Relaxed structures: R-3m CaCN2(01-12) on P6222 CrSi2(10-10)

4 cells of CaCN2(01-12) on 3 of CrSi2(10-10), with [2-1-10] along [1-21-3]; the film is strained by +4.8% and −0.2% in the plane and +0.4% along its normal. The learned potential PET-MAD placed the film on the substrate, for up to three pairs of terminations. DFT then relaxed up to 6 Å on each side of the interface, with the rest of the substrate held and the rest of the film rigid, and the same atoms of each slab alone.

The strained slab of R-3m CaCN2(01-12) alone (28 C, 28 Ca and 56 N atoms), relaxed in r2SCAN+rVV10:
112
Lattice="4.3608 6.3101 0 -8.7215 6.3101 0 0 0 32" pbc="T T F"
N -1.797 5.259 7.038
N -6.157 8.414 7.038
N 0.384 8.414 7.038
N -3.977 11.569 7.038
C 1.624 2.822 7.338
C -2.737 5.978 7.338
C 3.804 5.978 7.338
C -0.556 9.133 7.338
Ca -1.703 2.864 7.384
Ca -6.064 6.019 7.384
Ca 0.477 6.019 7.384
Ca -3.884 9.174 7.384
N 0.671 3.551 7.655
N -3.69 6.706 7.655
N 2.851 6.707 7.655
N -1.51 9.862 7.655
N -1.81 2.94 9.769
N -6.17 6.095 9.769
N 0.371 6.095 9.769
N -3.99 9.25 9.769
Ca 0.545 3.637 10.14
Ca -3.816 6.792 10.14
Ca 2.725 6.792 10.14
Ca -1.635 9.947 10.14
C -2.726 3.636 10.203
C -7.086 6.791 10.203
C -0.545 6.791 10.203
C -4.906 9.946 10.203
N 0.717 1.177 10.632
N -3.644 4.332 10.632
N 2.897 4.332 10.632
N -1.463 7.487 10.632
N 0.268 3.888 12.54
N -4.093 7.043 12.54
N 2.448 7.043 12.54
N -1.913 10.198 12.54
Ca 0.422 1.329 13.066
Ca -3.938 4.484 13.066
C -0.67 4.479 13.068
Ca 2.603 4.484 13.066
C -5.031 7.634 13.068
Ca -1.758 7.639 13.066
C 1.51 7.634 13.068
C -2.85 10.789 13.068
N -1.606 5.071 13.596
N -5.967 8.226 13.596
N 0.574 8.226 13.596
N -3.787 11.381 13.596
N 0.191 1.578 15.472
N -4.17 4.733 15.472
N 2.371 4.733 15.472
N -1.99 7.888 15.472
C -0.747 2.168 16
C -5.107 5.323 16
Ca -1.835 5.328 15.999
C 1.434 5.323 16
Ca -6.196 8.483 15.999
C -2.927 8.478 16
Ca 0.345 8.483 15.999
Ca -4.015 11.638 15.999
N -1.683 2.76 16.528
N -6.044 5.915 16.528
N 0.497 5.915 16.528
N -3.864 9.07 16.528
N -2.066 5.577 18.405
N -6.427 8.732 18.405
N 0.114 8.732 18.405
N -4.247 11.887 18.405
Ca -1.912 3.018 18.931
C 1.357 3.013 18.933
Ca -6.273 6.173 18.931
C -3.004 6.168 18.933
Ca 0.269 6.173 18.931
C 3.537 6.168 18.933
Ca -4.092 9.328 18.931
C -0.824 9.323 18.933
N 0.42 3.605 19.46
N -3.941 6.76 19.46
N 2.601 6.76 19.46
N -1.76 9.915 19.46
N -2.215 3.174 21.374
N -6.575 6.329 21.374
N -0.034 6.329 21.374
N -4.395 9.484 21.374
C -3.131 3.861 21.817
C -7.492 7.016 21.817
C -0.951 7.016 21.817
C -5.311 10.172 21.817
Ca 0.142 3.859 21.878
Ca -4.219 7.014 21.878
Ca 2.323 7.014 21.878
Ca -2.038 10.169 21.878
N 0.316 1.395 22.26
N -4.045 4.55 22.26
N 2.496 4.55 22.26
N -1.865 7.705 22.26
N -0.002 3.965 24.378
N -4.363 7.12 24.378
N 2.178 7.121 24.378
N -2.183 10.276 24.378
Ca 0.191 1.489 24.653
Ca -4.17 4.644 24.653
Ca 2.371 4.644 24.653
C -0.955 4.684 24.721
C -5.316 7.84 24.721
Ca -1.989 7.799 24.653
C 1.225 7.84 24.721
C -3.136 10.995 24.721
N -1.894 5.395 25.035
N -6.255 8.55 25.035
N 0.287 8.55 25.035
N -4.074 11.705 25.035
